Relaxed structures from a DFT study of the I2 stacking fault on (0001) in a random wurtzite Al0.917Sc0.083N alloy

They can include metastable forms and reference structures, such as a clean host or a free molecule. Learned potentials proposed many of the starting structures, and made any amorphous part.

The alloy (Al66N72Sc6), relaxed in r2SCAN:
144
Lattice="9.4361 -5.4479 0 0 10.8959 0 1.5727 -0.908 15.0722" pbc="T T T"
Al 6.259 -1.867 0.236
Al 9.408 -1.884 0.248
Sc 7.85 0.909 0.211
Al 3.189 3.603 0.234
Al 3.148 -1.805 0.263
Al 1.571 0.914 0.27
Al 4.677 0.914 0.266
Al 6.269 3.658 0.256
Al 9.462 3.691 0.257
Al 4.718 6.349 0.271
Al 7.858 6.344 0.267
Al 1.623 6.412 0.255
N 9.294 -1.902 2.131
N 6.241 -1.844 2.14
N 3.3 3.534 2.104
N 1.581 6.516 2.139
N 3.151 -1.794 2.163
N 1.574 0.925 2.175
N 4.744 0.884 2.171
N 6.325 3.625 2.164
N 9.435 3.7 2.153
N 4.707 6.343 2.176
N 7.841 6.341 2.17
N 7.877 0.906 2.28
Sc 1.594 4.523 2.665
Al 9.403 -3.665 2.773
Al 1.587 -0.893 2.755
Al 4.715 -0.916 2.761
Al 7.79 -0.944 2.753
Al 3.179 1.779 2.767
Al 6.291 1.821 2.791
Al 9.439 1.905 2.757
Al 4.756 4.52 2.754
Al 7.864 4.551 2.767
Al 3.163 7.303 2.774
Al 6.279 7.253 2.761
N 7.731 -0.97 4.643
N 9.427 -3.639 4.7
N 1.61 -0.898 4.66
N 4.703 -0.919 4.68
N 3.159 1.789 4.681
N 6.285 1.832 4.7
N 9.444 1.985 4.659
N 1.674 4.469 4.741
N 4.714 4.522 4.661
N 7.856 4.572 4.689
N 6.279 7.243 4.689
N 3.152 7.258 4.693
Al 7.836 -2.724 5.287
Al 3.158 -0.008 5.292
Al 6.248 0.009 5.286
Sc 9.416 0.028 5.307
Al 1.594 2.678 5.31
Al 4.706 2.721 5.292
Al 7.847 2.773 5.3
Al 3.176 5.441 5.318
Al 6.255 5.428 5.263
Al 9.475 5.424 5.261
Al 1.603 8.206 5.3
Al 4.72 8.168 5.29
N 9.585 5.353 7.149
N 7.871 -2.575 7.219
N 3.177 -0.01 7.207
N 6.281 0.048 7.198
N 1.578 2.7 7.222
N 4.69 2.709 7.201
N 7.855 2.736 7.221
N 3.124 5.447 7.247
N 6.15 5.363 7.154
N 1.606 8.146 7.226
N 4.722 8.167 7.198
N 9.447 0.053 7.382
Sc 7.871 6.308 7.747
Al 3.161 -1.814 7.813
Al 6.253 -1.752 7.794
Al 9.486 -1.778 7.841
Al 1.616 0.883 7.821
Al 4.709 0.919 7.819
Al 3.144 3.622 7.823
Al 6.247 3.6 7.818
Al 9.468 3.594 7.81
Al 4.693 6.352 7.817
Al 7.84 0.932 7.86
Al 1.597 6.37 7.901
N 3.134 -1.796 9.707
N 9.576 -1.761 9.716
N 6.147 -1.727 9.672
N 1.571 0.903 9.73
N 4.691 0.936 9.719
N 3.178 3.622 9.72
N 6.273 3.604 9.725
N 9.436 3.611 9.708
N 4.742 6.366 9.719
N 7.833 0.914 9.755
N 7.866 6.202 9.774
N 1.608 6.381 9.847
Sc 7.844 -2.713 10.292
Al 3.146 0.008 10.32
Al 6.236 0.031 10.323
Al 9.422 0.011 10.318
Al 1.625 2.723 10.333
Al 4.718 2.717 10.341
Al 7.859 2.732 10.32
Al 3.207 5.417 10.319
Al 6.276 5.399 10.342
Al 9.46 5.406 10.345
Al 1.58 8.234 10.315
Al 4.677 8.186 10.316
N 9.436 -5.425 12.241
N 9.291 -0.082 12.233
N 3.153 0.029 12.217
N 6.241 -0.014 12.217
N 1.595 2.722 12.243
N 7.869 2.736 12.218
N 3.313 5.348 12.198
N 6.313 5.428 12.235
N 4.702 8.168 12.227
N 1.576 8.366 12.184
N 7.82 -2.756 12.34
N 4.739 2.699 12.252
Sc 1.606 6.381 12.694
Al 9.413 -1.878 12.828
Al 3.161 -1.762 12.831
Al 1.578 0.899 12.828
Al 4.707 0.9 12.832
Al 7.782 0.917 12.799
Al 6.298 3.63 12.83
Al 9.423 3.672 12.833
Al 4.774 6.349 12.829
Al 7.86 6.328 12.85
Al 6.263 -1.811 12.851
Al 3.182 3.598 12.864
N 9.425 -1.969 14.698
N 3.17 -1.785 14.733
N 6.28 -1.804 14.744
N 1.576 0.865 14.727
N 4.69 0.897 14.725
N 7.714 0.988 14.683
N 9.43 3.629 14.731
N 6.286 3.654 14.724
N 7.855 6.31 14.749
N 1.693 6.449 14.744
N 4.763 6.375 14.727
N 3.145 3.631 14.808

The alloy (Al66N72Sc6), relaxed in r2SCAN:
144
Lattice="9.4361 -5.4479 0 0 10.8959 0 -1.5727 -0.908 15.0759" pbc="T T T"
Al 6.268 -1.863 0.247
Sc 7.847 0.906 0.215
Al -0.021 3.558 0.229
Al 3.186 3.61 0.241
Al 6.267 3.667 0.244
Al 1.622 6.407 0.249
Al 7.86 -4.553 0.265
Al 3.141 -1.809 0.253
Al 1.573 0.907 0.267
Al 4.675 0.919 0.265
Al 4.718 6.353 0.269
Al 0.026 9.124 0.263
N 3.135 -1.8 2.147
N -0.129 3.526 2.1
N 3.293 3.552 2.12
N 6.317 3.65 2.143
N 1.581 6.509 2.133
N 7.844 -4.559 2.168
N 6.26 -1.828 2.164
N 1.58 0.91 2.173
N 4.74 0.896 2.17
N 4.709 6.358 2.174
N -0.002 9.11 2.166
N 7.857 0.898 2.288
Al 4.695 -0.916 2.73
Sc 1.568 4.527 2.677
Al 6.284 -3.636 2.764
Al 7.842 -0.954 2.764
Al 1.574 -0.907 2.765
Al -0.023 1.77 2.764
Al 3.175 1.789 2.767
Al 6.283 1.858 2.77
Al 4.758 4.542 2.762
Al 7.872 4.541 2.754
Al -0.003 7.306 2.783
Al 3.158 7.304 2.77
N 4.603 -0.952 4.626
N 6.286 -3.632 4.693
N 7.972 -0.994 4.663
N 1.562 -0.92 4.68
N 0.014 1.781 4.68
N 3.147 1.824 4.683
N 6.279 1.98 4.664
N 7.895 4.545 4.661
N 4.712 4.576 4.685
N 0.004 7.26 4.703
N 3.141 7.253 4.695
N 1.566 4.518 4.755
Al 7.891 -2.767 5.295
Al 4.7 -2.711 5.282
Al 0.012 -0.014 5.291
Al 3.111 0.007 5.281
Sc 6.293 0.022 5.295
Al 1.565 2.706 5.305
Al 4.695 2.775 5.301
Al 7.884 2.755 5.302
Al 0.016 5.437 5.321
Al 3.117 5.436 5.282
Al 6.33 5.431 5.259
Al 1.573 8.167 5.294
N 6.44 5.359 7.148
N 7.871 -2.739 7.209
N 4.728 -2.567 7.212
N 0.032 -0.012 7.206
N 3.138 0.045 7.194
N 1.549 2.699 7.212
N 4.707 2.739 7.221
N 7.891 2.7 7.227
N -0.035 5.447 7.25
N 3.015 5.37 7.174
N 1.575 8.167 7.201
N 6.304 0.054 7.372
Al 7.908 -4.56 7.816
Al 3.108 -1.752 7.794
Al 6.341 -1.774 7.838
Al 1.567 0.912 7.823
Al 0.001 3.621 7.822
Al 3.102 3.602 7.824
Al 6.319 3.599 7.809
Sc 4.731 6.319 7.752
Al 1.544 6.351 7.818
Al 0.013 9.082 7.814
Al 4.696 0.932 7.854
Al 7.882 0.926 7.905
N 7.862 -4.543 9.727
N 6.431 -1.76 9.713
N 3.002 -1.728 9.672
N 1.546 0.932 9.722
N 0.032 3.621 9.719
N 3.127 3.605 9.73
N 6.288 3.614 9.708
N 1.592 6.367 9.72
N -0.013 9.1 9.708
N 4.687 0.914 9.752
N 7.895 0.935 9.849
N 4.722 6.208 9.779
Sc 4.699 -2.709 10.297
Al 7.916 -2.724 10.333
Al 0.001 0.008 10.32
Al 3.091 0.03 10.327
Al 6.275 0.011 10.318
Al 1.573 2.715 10.34
Al 4.713 2.732 10.321
Al 7.868 2.787 10.315
Al 0.059 5.417 10.318
Al 3.13 5.402 10.342
Al 6.314 5.409 10.346
Al 1.531 8.186 10.317
N 7.885 -2.727 12.243
N 6.143 -0.083 12.231
N 0.009 0.028 12.218
N 3.095 -0.015 12.222
N 1.593 2.698 12.25
N 4.724 2.736 12.221
N 7.866 2.916 12.183
N 0.166 5.348 12.196
N 3.169 5.43 12.236
N 6.29 5.471 12.243
N 1.557 8.169 12.229
N 4.674 -2.755 12.345
Sc 7.895 0.931 12.694
Al 7.869 -4.551 12.827
Al 6.267 -1.877 12.83
Al 1.561 0.902 12.835
Al 4.638 0.917 12.802
Al 3.15 3.631 12.829
Al 6.28 3.672 12.835
Al 1.628 6.348 12.827
Al 0.013 9.133 12.831
Al 3.119 -1.811 12.859
Al 0.038 3.598 12.861
Al 4.715 6.33 12.854
N 7.869 -4.591 14.722
N 6.283 -1.968 14.699
N 1.543 0.901 14.731
N 4.569 0.99 14.686
N 6.29 3.627 14.734
N 3.136 3.658 14.723
N -1.455 6.441 14.743
N 1.616 6.373 14.724
N 0.018 9.105 14.732
N 3.137 -1.805 14.756
N 0.002 3.63 14.8
N 4.712 6.314 14.757

The alloy (Al66N72Sc6), relaxed in r2SCAN:
144
Lattice="9.4361 -5.4479 0 0 10.8959 0 0 1.816 15.0761" pbc="T T T"
Al 6.267 -1.859 0.245
Al 9.412 -1.879 0.243
Sc 7.848 0.907 0.211
Al 3.183 3.608 0.242
Al 1.629 6.402 0.233
Al 1.571 0.908 0.264
Al 4.667 0.911 0.254
Al 6.267 3.66 0.256
Al 4.722 6.352 0.267
Al 7.86 6.351 0.253
Al 0.026 9.127 0.27
Al 3.147 9.09 0.264
N 9.298 -1.894 2.127
N 4.717 0.879 2.149
N 3.291 3.547 2.123
N 7.846 6.357 2.146
N 1.599 6.5 2.102
N 6.26 -1.821 2.16
N 1.573 0.909 2.167
N 6.321 3.63 2.166
N 9.431 3.668 2.179
N 4.719 6.352 2.171
N 3.149 9.103 2.169
N 7.863 0.912 2.283
Sc 1.579 4.535 2.697
Al 7.865 4.574 2.747
Al 9.416 -3.665 2.753
Al 4.714 -0.911 2.762
Al 7.816 -0.926 2.79
Al 3.166 1.78 2.764
Al 6.254 1.812 2.759
Al 4.761 4.535 2.765
Al 0.026 7.295 2.755
Al 3.163 7.297 2.754
Al 6.289 7.268 2.755
Al 1.576 9.993 2.772
N 6.154 1.775 4.645
N 7.864 4.685 4.649
N 4.709 -0.925 4.691
N 7.851 -0.915 4.715
N 0.031 1.814 4.66
N 3.126 1.802 4.681
N 4.723 4.553 4.682
N 0.121 7.193 4.658
N 3.15 7.248 4.661
N 6.289 7.293 4.68
N 1.576 9.975 4.69
N 1.587 4.512 4.782
Al 7.902 -2.748 5.263
Al 3.143 -0.009 5.29
Al 6.26 0.011 5.289
Al 1.58 2.705 5.313
Al 4.67 2.738 5.287
Sc 7.862 2.734 5.295
Al 0.018 5.417 5.315
Al 3.148 5.448 5.307
Al 6.279 5.492 5.294
Al 1.605 8.158 5.302
Al 4.69 8.153 5.261
Al 0.024 10.917 5.297
N 8.013 -2.818 7.151
N 3.145 -0.008 7.198
N 9.433 -0.008 7.226
N 6.293 0.156 7.22
N 1.602 2.705 7.224
N 4.704 2.774 7.198
N 3.13 5.437 7.214
N 6.286 5.461 7.216
N 4.582 8.087 7.153
N 1.546 8.166 7.234
N 0.03 10.866 7.223
N 7.876 2.775 7.371
Sc 6.3 -1.858 7.746
Al 1.585 0.904 7.819
Al 4.673 0.974 7.794
Al 7.906 0.951 7.847
Al 0.042 3.612 7.821
Al 3.135 3.643 7.824
Al 1.574 6.347 7.823
Al 4.683 6.327 7.823
Al 7.896 6.319 7.81
Al 3.119 9.072 7.811
Al 6.268 3.655 7.854
Al 0.023 9.092 7.898
N 9.433 -1.818 9.73
N 1.558 0.925 9.711
N 4.57 0.999 9.672
N 7.999 0.966 9.72
N 3.117 3.66 9.723
N 1.605 6.348 9.72
N 4.704 6.33 9.729
N 7.863 6.336 9.709
N 3.168 9.089 9.715
N 6.294 -1.968 9.773
N 6.26 3.639 9.752
N 0.035 9.104 9.844
Al 7.887 -2.765 10.346
Al 3.102 0.013 10.317
Sc 6.268 0.012 10.291
Al 1.572 2.732 10.32
Al 7.847 2.737 10.32
Al 4.663 2.756 10.325
Al 0.051 5.45 10.331
Al 3.147 5.442 10.34
Al 6.288 5.456 10.323
Al 1.634 8.142 10.32
Al 4.704 8.124 10.343
Al 0.005 10.956 10.317
N 7.863 -2.702 12.245
N 3.129 -0.004 12.227
N 7.717 2.644 12.234
N 4.668 2.71 12.22
N 1.58 2.751 12.219
N 0.021 5.447 12.239
N 3.168 5.424 12.248
N 6.297 5.46 12.222
N 1.741 8.073 12.198
N 4.742 8.153 12.236
N 0.002 11.087 12.186
N 6.247 -0.03 12.338
Sc 0.033 9.103 12.697
Al 7.84 0.847 12.826
Al 1.586 0.959 12.833
Al 0.007 3.625 12.827
Al 3.133 3.627 12.832
Al 6.209 3.641 12.804
Al 4.724 6.354 12.832
Al 7.851 6.395 12.838
Al 3.204 9.075 12.828
Al 6.287 -1.84 12.851
Al 4.691 0.911 12.853
Al 1.611 6.319 12.858
N 7.855 0.757 14.696
N 1.593 0.932 14.738
N 4.709 0.915 14.747
N 0.007 3.592 14.725
N 3.112 3.626 14.726
N 6.139 3.711 14.689
N 4.711 6.378 14.728
N 7.861 6.351 14.74
N 3.195 9.101 14.724
N 0.119 9.168 14.746
N 1.574 6.35 14.795
N 6.283 9.042 14.751

The alloy (Al66N72Sc6), relaxed in r2SCAN:
144
Lattice="9.4361 -5.4479 0 0 10.8959 0 -1.5727 0.908 15.0768" pbc="T T T"
Al 6.262 -1.865 0.243
Al -0.014 3.564 0.236
Al 3.18 3.608 0.24
Al 1.63 6.401 0.248
Al 3.145 -1.805 0.271
Al 1.571 0.913 0.263
Al 4.67 0.913 0.264
Sc 7.848 0.91 0.293
Al 6.27 3.66 0.251
Al 4.718 6.348 0.271
Al 7.86 6.341 0.269
Al 0.023 9.135 0.267
N -0.119 3.533 2.107
N 3.282 3.546 2.117
N 1.607 6.509 2.123
N 3.149 -1.786 2.176
N 6.251 -1.84 2.153
N 1.572 0.923 2.164
N 4.725 0.886 2.162
N 6.319 3.631 2.152
N 4.711 6.343 2.175
N 7.843 6.331 2.173
N -0.002 9.137 2.163
N 7.876 0.908 2.405
Sc 1.575 4.538 2.704
Al 7.829 -0.991 2.766
Al 1.574 -0.882 2.762
Al 4.72 -0.908 2.766
Al -0.03 1.776 2.767
Al 3.164 1.787 2.769
Al 6.238 1.845 2.791
Al 4.754 4.52 2.757
Al 7.86 4.538 2.778
Al 6.281 7.246 2.763
Al 0.062 7.349 2.775
Al 3.175 7.308 2.775
N 7.882 -1.087 4.627
N 1.573 -0.865 4.653
N 4.727 -0.907 4.677
N -0.008 1.79 4.668
N 3.116 1.813 4.673
N 6.138 1.894 4.659
N 4.702 4.524 4.651
N 7.853 4.53 4.688
N 6.275 7.232 4.671
N 3.19 7.283 4.681
N 0.179 7.375 4.651
N 1.576 4.548 4.779
Sc 7.889 0.912 5.14
Al 3.121 -1.785 5.24
Al 6.301 -1.849 5.249
Al 4.719 6.309 5.237
Al 1.556 0.921 5.262
Al 4.673 0.908 5.286
Al 0.013 3.584 5.301
Al 3.152 3.615 5.295
Al 6.263 3.649 5.295
Al 1.635 6.383 5.308
Al 7.852 6.352 5.275
Al 0.026 9.13 5.29
N 3.015 -1.73 7.137
N 6.405 -1.743 7.148
N 4.715 6.181 7.128
N 7.844 -4.528 7.192
N 1.53 0.947 7.166
N 4.714 0.893 7.205
N 0.016 3.638 7.209
N 3.149 3.589 7.207
N 6.303 3.598 7.216
N 1.6 6.372 7.219
N -0.024 9.108 7.212
N 7.916 0.947 7.256
Sc 4.705 8.139 7.736
Al 7.89 -2.709 7.806
Al -0.014 0.027 7.796
Al 3.081 0.047 7.772
Al 6.348 0.04 7.785
Al 1.566 2.729 7.808
Al 4.721 2.705 7.814
Al 7.877 2.734 7.847
Al 3.14 5.394 7.807
Al 6.297 5.407 7.796
Al 0.027 5.453 7.814
Al 1.541 8.196 7.803
N 7.856 -2.718 9.728
N -0.019 0.028 9.702
N 3.008 0.076 9.667
N 6.414 0.062 9.685
N 1.551 2.745 9.719
N 4.71 2.715 9.729
N 0.04 5.439 9.725
N 3.14 5.415 9.725
N 6.288 5.434 9.705
N 1.588 8.182 9.718
N 7.886 2.748 9.818
N 4.714 8.034 9.782
Sc 4.702 -0.893 10.33
Al 7.908 -0.895 10.33
Al -0.004 1.831 10.326
Al 3.101 1.84 10.322
Al 6.282 1.821 10.334
Al 1.579 4.531 10.345
Al 4.722 4.535 10.325
Al 7.865 4.598 10.317
Al 0.051 7.239 10.324
Al 3.129 7.215 10.349
Al 6.307 7.229 10.349
Al 1.527 10.004 10.32
N 6.288 -3.611 12.247
N 7.876 -0.904 12.245
N 6.147 1.73 12.235
N 0.006 1.845 12.224
N 3.101 1.801 12.222
N 4.726 4.542 12.227
N 7.866 4.724 12.19
N 0.157 7.173 12.205
N 3.166 7.243 12.244
N 1.557 9.987 12.232
N 1.594 4.516 12.252
N 4.677 -0.937 12.374
Sc 7.887 2.745 12.725
Al 7.865 -2.731 12.826
Al 0.013 0.052 12.834
Al 1.563 2.718 12.832
Al 4.644 2.725 12.816
Al 3.152 5.442 12.833
Al 6.279 5.486 12.835
Al 1.627 8.168 12.831
Al 6.269 -0.053 12.854
Al 3.115 0.006 12.865
Al 0.036 5.416 12.856
Al 4.714 8.141 12.861
N 7.865 -2.768 14.724
N 6.284 -0.134 14.726
N 0.02 0.025 14.739
N 1.544 2.717 14.727
N 4.583 2.792 14.704
N 6.287 5.443 14.735
N 3.138 5.466 14.729
N 1.618 8.194 14.73
N 3.132 0.01 14.758
N 0.003 5.447 14.792
N 4.712 8.127 14.762
N -1.467 8.252 14.778

The alloy (Al66N72Sc6), relaxed in r2SCAN:
144
Lattice="9.4361 -5.4479 0 0 10.8959 0 0 -1.816 15.0775" pbc="T T T"
Al 6.262 -1.866 0.244
Al 9.421 -1.882 0.24
Al 3.182 3.608 0.244
Al 1.627 6.402 0.244
Al 7.861 -4.554 0.269
Al 3.144 -1.804 0.267
Al 1.573 0.912 0.262
Al 4.668 0.911 0.259
Sc 7.851 0.904 0.288
Al 6.269 3.661 0.252
Al 4.718 6.348 0.27
Al 0.025 9.133 0.267
N 9.314 -1.909 2.112
N 3.287 3.551 2.124
N 1.597 6.51 2.116
N 7.848 -4.561 2.175
N 3.148 -1.783 2.169
N 6.251 -1.843 2.153
N 1.58 0.921 2.162
N 4.72 0.881 2.154
N 6.317 3.633 2.157
N 4.708 6.348 2.174
N 0.001 9.136 2.166
N 7.875 0.895 2.397
Sc 1.576 4.542 2.701
Al 9.421 -3.668 2.759
Al 6.281 -3.65 2.763
Al 7.821 -0.998 2.784
Al 1.58 -0.882 2.769
Al 4.72 -0.912 2.765
Al 3.169 1.79 2.771
Al 6.239 1.832 2.771
Al 4.754 4.534 2.767
Al 7.863 4.54 2.772
Al 0.051 7.344 2.778
Al 3.162 7.313 2.762
N 6.134 1.872 4.627
N 6.28 -3.67 4.672
N 7.863 -1.106 4.658
N 1.585 -0.868 4.668
N 4.725 -0.913 4.674
N 0.029 1.801 4.654
N 3.127 1.827 4.677
N 7.856 4.537 4.681
N 4.706 4.562 4.675
N 3.155 7.293 4.655
N 0.151 7.368 4.656
N 1.58 4.558 4.775
Al 7.891 -4.526 5.24
Sc 7.869 0.893 5.164
Al 6.261 3.624 5.244
Al 4.687 6.373 5.242
Al 6.27 -1.873 5.285
Al 3.134 -1.796 5.256
Al 1.58 0.921 5.275
Al 4.674 0.901 5.281
Al 0.027 3.591 5.3
Al 3.159 3.635 5.299
Al 1.614 6.388 5.31
Al 0.026 9.131 5.283
N 7.988 -4.458 7.14
N 6.292 3.465 7.131
N 4.59 6.433 7.142
N 3.1 -1.781 7.16
N 6.282 -1.836 7.205
N 1.593 0.926 7.191
N 4.708 0.868 7.195
N 3.174 3.633 7.212
N 0.045 3.658 7.207
N 9.422 3.653 7.199
N 1.554 6.377 7.229
N 7.879 0.862 7.291
Sc 6.291 5.423 7.737
Al 4.65 -2.681 7.771
Al 7.917 -2.682 7.78
Al 0.033 0.025 7.803
Al 3.132 0.004 7.801
Al 6.284 -0.021 7.82
Al 1.598 2.729 7.808
Al 4.716 2.669 7.804
Al 7.874 2.683 7.806
Al 3.119 5.46 7.806
Al 1.558 8.196 7.798
Al 0.018 5.446 7.858
N 9.43 -5.436 9.726
N 7.99 -2.656 9.677
N 4.576 -2.648 9.666
N 3.118 0.021 9.713
N 6.27 -0.012 9.737
N 1.609 2.719 9.716
N 4.714 2.692 9.723
N 7.861 2.716 9.716
N 3.164 5.453 9.72
N 1.553 8.198 9.705
N 6.29 5.316 9.784
N 0.03 5.462 9.828
Sc 6.275 -3.611 10.328
Al 1.566 -0.893 10.326
Al 4.666 -0.885 10.324
Al 7.851 -0.901 10.334
Al 0.044 1.832 10.329
Al 3.151 1.807 10.339
Al 6.294 1.81 10.327
Al 1.63 4.512 10.33
Al 4.707 4.491 10.349
Al 0.001 7.319 10.318
Al 3.098 7.277 10.32
Al 7.882 4.509 10.353
N 7.717 -0.995 12.235
N 1.577 -0.879 12.223
N 4.67 -0.924 12.224
N 0.013 1.82 12.244
N 3.166 1.791 12.248
N 6.298 1.817 12.229
N 1.733 4.445 12.209
N 4.741 4.518 12.244
N 3.129 7.261 12.231
N 0.002 7.445 12.19
N 7.863 4.562 12.251
N 6.25 -3.661 12.37
Sc 0.024 5.466 12.721
Al 0.003 -0.006 12.829
Al 3.134 -0.005 12.832
Al 6.215 0 12.816
Al 4.724 2.717 12.833
Al 7.852 2.761 12.837
Al 3.202 5.442 12.832
Al 1.584 8.223 12.832
Al 7.841 -2.778 12.853
Al 4.687 -2.72 12.863
Al 1.61 2.689 12.859
Al 6.288 5.418 12.862
N 7.856 -2.862 14.723
N 0.003 -0.043 14.727
N 3.117 -0.005 14.726
N 6.156 0.068 14.707
N 4.711 2.743 14.729
N 7.86 2.719 14.739
N 3.19 5.47 14.73
N 1.593 8.197 14.736
N 4.706 -2.716 14.755
N 1.576 2.721 14.795
N 6.286 5.402 14.762
N 0.104 5.529 14.773

The alloy (Al66N72Sc6), relaxed in r2SCAN:
144
Lattice="9.4361 -5.4479 0 0 10.8959 0 1.5727 0.908 15.0732" pbc="T T T"
Al 6.261 -1.865 0.246
Al 9.418 -1.885 0.244
Al 3.185 3.609 0.244
Al 1.631 6.405 0.25
Al 1.571 0.91 0.267
Al 4.669 0.914 0.261
Sc 7.847 0.906 0.3
Al 6.267 3.661 0.251
Al 9.463 3.685 0.269
Al 4.719 6.349 0.271
Al 7.86 6.34 0.272
Al 3.143 9.09 0.268
N 9.31 -1.917 2.12
N 3.293 3.552 2.121
N 1.609 6.516 2.122
N 6.246 -1.84 2.157
N 1.573 0.918 2.17
N 4.72 0.891 2.157
N 6.314 3.632 2.151
N 9.444 3.684 2.165
N 4.713 6.348 2.172
N 7.845 6.326 2.178
N 3.146 9.11 2.169
N 7.872 0.9 2.414
Sc 1.58 4.543 2.681
Al 9.409 -3.677 2.772
Al 7.819 -0.999 2.786
Al 4.709 -0.903 2.755
Al 3.16 1.793 2.768
Al 6.234 1.845 2.787
Al 9.496 1.895 2.779
Al 4.757 4.535 2.772
Al 7.865 4.524 2.764
Al 6.282 7.245 2.764
Al 3.179 7.314 2.777
Al 1.582 10.008 2.779
N 9.434 -3.665 4.679
N 7.859 -1.104 4.661
N 4.701 -0.887 4.655
N 3.102 1.836 4.669
N 6.128 1.898 4.652
N 9.608 1.907 4.653
N 7.866 4.492 4.661
N 1.591 4.567 4.746
N 4.711 4.563 4.678
N 6.288 7.232 4.671
N 3.198 7.293 4.68
N 1.59 10.019 4.685
Sc 7.871 0.903 5.147
Al 6.236 -1.847 5.248
Al 7.859 6.301 5.234
Al 9.478 -1.85 5.271
Al 1.565 0.917 5.282
Al 4.653 0.927 5.267
Al 3.156 3.641 5.29
Al 6.263 3.653 5.286
Al 9.474 3.659 5.293
Al 1.646 6.393 5.296
Al 4.729 6.359 5.281
Al 3.145 9.098 5.282
N 6.151 -1.742 7.142
N 7.858 6.185 7.125
N 9.562 -1.748 7.167
N 1.557 0.92 7.199
N 4.669 0.938 7.168
N 3.174 3.642 7.201
N 6.285 3.601 7.199
N 9.449 3.602 7.215
N 1.628 6.398 7.205
N 4.734 6.361 7.2
N 3.116 9.097 7.206
N 7.867 0.89 7.273
Sc 7.854 -2.752 7.733
Al 3.129 0.017 7.797
Al 6.225 0.042 7.777
Al 9.503 0.039 7.791
Al 1.612 2.739 7.811
Al 4.713 2.725 7.804
Al 7.862 2.712 7.819
Al 6.28 5.4 7.803
Al 9.44 5.411 7.796
Al 3.169 5.45 7.807
Al 1.582 8.181 7.841
Al 4.679 8.185 7.8
N 3.124 0.022 9.703
N 6.146 0.072 9.674
N 9.578 0.065 9.688
N 1.573 2.729 9.732
N 4.697 2.744 9.716
N 7.852 2.724 9.735
N 3.182 5.441 9.715
N 6.283 5.42 9.722
N 9.431 5.437 9.704
N 4.729 8.176 9.715
N 7.861 -2.857 9.781
N 1.594 8.192 9.809
Al 9.455 -3.664 10.348
Al 4.67 -0.897 10.321
Sc 7.853 -0.885 10.321
Al 3.145 1.826 10.326
Al 6.246 1.84 10.322
Al 9.426 1.823 10.332
Al 4.724 4.531 10.339
Al 7.864 4.54 10.326
Al 1.623 4.551 10.335
Al 3.194 7.237 10.323
Al 6.275 7.219 10.346
Al 1.571 10.043 10.314
N 9.435 -3.611 12.247
N 4.701 -0.911 12.231
N 9.292 1.731 12.233
N 3.152 1.843 12.223
N 6.246 1.802 12.222
N 1.589 4.542 12.249
N 4.738 4.516 12.248
N 7.871 4.545 12.227
N 3.3 7.171 12.204
N 6.312 7.245 12.24
N 1.574 10.169 12.187
N 7.825 -0.936 12.367
Sc 1.595 8.191 12.727
Al 3.157 0.05 12.83
Al 1.576 2.716 12.828
Al 4.708 2.719 12.831
Al 7.79 2.726 12.813
Al 6.296 5.444 12.829
Al 9.424 5.486 12.835
Al 4.772 8.167 12.828
Al 7.86 -2.753 12.857
Al 9.415 -0.053 12.852
Al 6.26 0.004 12.86
Al 3.182 5.415 12.861
N 9.429 -0.135 14.725
N 3.165 0.025 14.733
N 1.574 2.679 14.727
N 4.688 2.718 14.726
N 7.729 2.792 14.702
N 9.434 5.442 14.736
N 6.284 5.468 14.723
N 4.764 8.193 14.725
N 6.278 0.009 14.754
N 3.148 5.446 14.8
N 7.859 8.127 14.759
N 1.676 8.25 14.778
